Relaxed structures from a DFT study of the Al vacancy on Al-terminated D513 Cu2Al3(0001)

They can include metastable forms and reference structures, such as a clean host or a free molecule. Learned potentials proposed many of the starting structures, and made any amorphous part.

A slab (Al53Cu36), relaxed in r2SCAN with the first 36 atoms held:
89
Lattice="6.1526 -10.6565 0 6.1526 10.6565 0 0 0 24" pbc="T T F"
Cu 6.153 -5.92 6.5
Cu 4.102 -2.368 6.5
Cu 8.203 -2.368 6.5
Cu 2.051 1.184 6.5
Cu 6.153 1.184 6.5
Cu 10.254 1.184 6.5
Cu 4.102 4.736 6.5
Cu 8.203 4.736 6.5
Cu 6.153 8.288 6.5
Al 4.102 -7.104 7.297
Al 2.051 -3.552 7.297
Al 6.153 -3.552 7.297
Al 0 0 7.297
Al 4.102 0 7.297
Al 8.203 0 7.297
Al 2.051 3.552 7.297
Al 6.153 3.552 7.297
Al 4.102 7.104 7.297
Cu 6.153 -8.288 8.094
Cu 4.102 -4.736 8.094
Cu 8.203 -4.736 8.094
Cu 2.051 -1.184 8.094
Cu 6.153 -1.184 8.094
Cu 10.254 -1.184 8.094
Cu 4.102 2.368 8.094
Cu 8.203 2.368 8.094
Cu 6.153 5.92 8.094
Al 6.153 -5.92 9.045
Al 4.102 -2.368 9.045
Al 8.203 -2.368 9.045
Al 2.051 1.184 9.045
Al 6.153 1.184 9.045
Al 10.254 1.184 9.045
Al 4.102 4.736 9.045
Al 8.203 4.736 9.045
Al 6.153 8.288 9.045
Al 6.149 -8.293 10.625
Al 4.102 -4.736 10.643
Al 8.206 -4.731 10.626
Al 2.045 -1.184 10.625
Al 6.158 -1.184 10.625
Al 10.254 -1.184 10.614
Al 4.102 2.368 10.613
Al 8.206 2.363 10.625
Al 6.15 5.925 10.625
Cu 2.055 1.187 11.447
Cu 6.147 1.187 11.447
Cu 4.102 4.73 11.448
Cu 6.168 -5.929 11.469
Cu 4.102 -2.351 11.469
Cu 8.211 -2.364 11.468
Cu 10.254 1.176 11.468
Cu 8.188 4.728 11.469
Cu 6.145 8.293 11.468
Al 6.159 -3.548 12.309
Al 0.021 0.013 12.318
Al 4.102 0.02 12.284
Al 8.181 0.012 12.318
Al 2.068 3.542 12.284
Al 6.135 3.542 12.285
Al 10.254 3.545 12.309
Al 4.102 7.079 12.318
Al 8.197 7.108 12.309
Al 2.086 1.205 13.94
Al 6.118 1.206 13.94
Al 4.101 4.696 13.941
Al 6.113 -5.897 13.959
Al 4.102 -2.413 13.96
Al 8.201 -2.369 13.967
Al 10.253 1.188 13.966
Al 8.243 4.759 13.96
Al 6.156 8.288 13.967
Cu 8.169 -7.085 14.721
Cu 4.102 -0.038 14.721
Cu 6.186 3.572 14.722
Cu 4.101 -7.097 14.769
Cu 2.058 -3.556 14.768
Cu 6.146 -3.556 14.768
Cu 0.001 0.001 14.779
Cu 8.203 0.001 14.779
Cu 4.102 7.104 14.778
Al 6.142 -8.286 15.377
Al 8.197 -4.729 15.378
Al 2.049 -1.193 15.38
Al 6.156 -1.193 15.377
Al 10.255 -1.183 15.428
Al 8.213 2.371 15.38
Al 6.159 5.928 15.376
Al 4.102 -4.736 15.468

A slab (Al53Cu36), relaxed in r2SCAN with the first 36 atoms held:
89
Lattice="6.1526 -10.6565 0 6.1526 10.6565 0 0 0 24" pbc="T T F"
Cu 6.153 -5.92 6.5
Cu 4.102 -2.368 6.5
Cu 8.203 -2.368 6.5
Cu 2.051 1.184 6.5
Cu 6.153 1.184 6.5
Cu 10.254 1.184 6.5
Cu 4.102 4.736 6.5
Cu 8.203 4.736 6.5
Cu 6.153 8.288 6.5
Al 4.102 -7.104 7.297
Al 2.051 -3.552 7.297
Al 6.153 -3.552 7.297
Al 0 0 7.297
Al 4.102 0 7.297
Al 8.203 0 7.297
Al 2.051 3.552 7.297
Al 6.153 3.552 7.297
Al 4.102 7.104 7.297
Cu 6.153 -8.288 8.094
Cu 4.102 -4.736 8.094
Cu 8.203 -4.736 8.094
Cu 2.051 -1.184 8.094
Cu 6.153 -1.184 8.094
Cu 10.254 -1.184 8.094
Cu 4.102 2.368 8.094
Cu 8.203 2.368 8.094
Cu 6.153 5.92 8.094
Al 6.153 -5.92 9.045
Al 4.102 -2.368 9.045
Al 8.203 -2.368 9.045
Al 2.051 1.184 9.045
Al 6.153 1.184 9.045
Al 10.254 1.184 9.045
Al 4.102 4.736 9.045
Al 8.203 4.736 9.045
Al 6.153 8.288 9.045
Al 6.149 -8.29 10.62
Al 4.102 -4.728 10.641
Al 8.199 -4.734 10.616
Al 2.058 -1.188 10.642
Al 6.145 -1.188 10.642
Al 10.254 -1.18 10.62
Al 4.102 2.363 10.617
Al 8.207 2.366 10.62
Al 6.157 5.923 10.616
Cu 4.102 4.736 11.449
Cu 6.157 -5.922 11.453
Cu 4.102 -2.368 11.506
Cu 8.207 -2.371 11.453
Cu 2.052 1.189 11.453
Cu 6.152 1.189 11.453
Cu 10.254 1.184 11.464
Cu 8.199 4.735 11.453
Cu 6.149 8.285 11.453
Al 4.102 -7.097 12.272
Al 8.199 -7.107 12.306
Al 6.155 -3.554 12.309
Al 10.254 -3.548 12.306
Al 0.006 -0.003 12.273
Al 4.102 0.003 12.31
Al 8.197 -0.003 12.273
Al 6.157 3.55 12.306
Al 8.201 7.103 12.309
Al 6.169 -5.942 13.946
Al 8.231 -2.371 13.946
Al 2.04 1.209 13.946
Al 6.164 1.209 13.946
Al 4.102 4.736 13.917
Al 8.187 4.715 13.946
Al 6.125 8.286 13.946
Al 10.254 1.184 13.957
Cu 4.102 -7.07 14.718
Cu 0.029 -0.017 14.719
Cu 8.174 -0.017 14.719
Cu 8.2 -7.106 14.779
Cu 6.34 -3.66 14.753
Cu 10.254 -3.548 14.778
Cu 4.102 0.215 14.753
Cu 6.156 3.55 14.779
Cu 8.016 6.997 14.752
Al 4.102 -4.32 14.943
Al 5.796 -1.39 14.95
Al 2.407 -1.39 14.951
Al 6.143 -8.294 15.382
Al 10.254 -1.173 15.384
Al 8.213 2.363 15.383
Al 8.319 -4.803 15.491
Al 4.102 2.501 15.491
Al 6.037 5.854 15.491
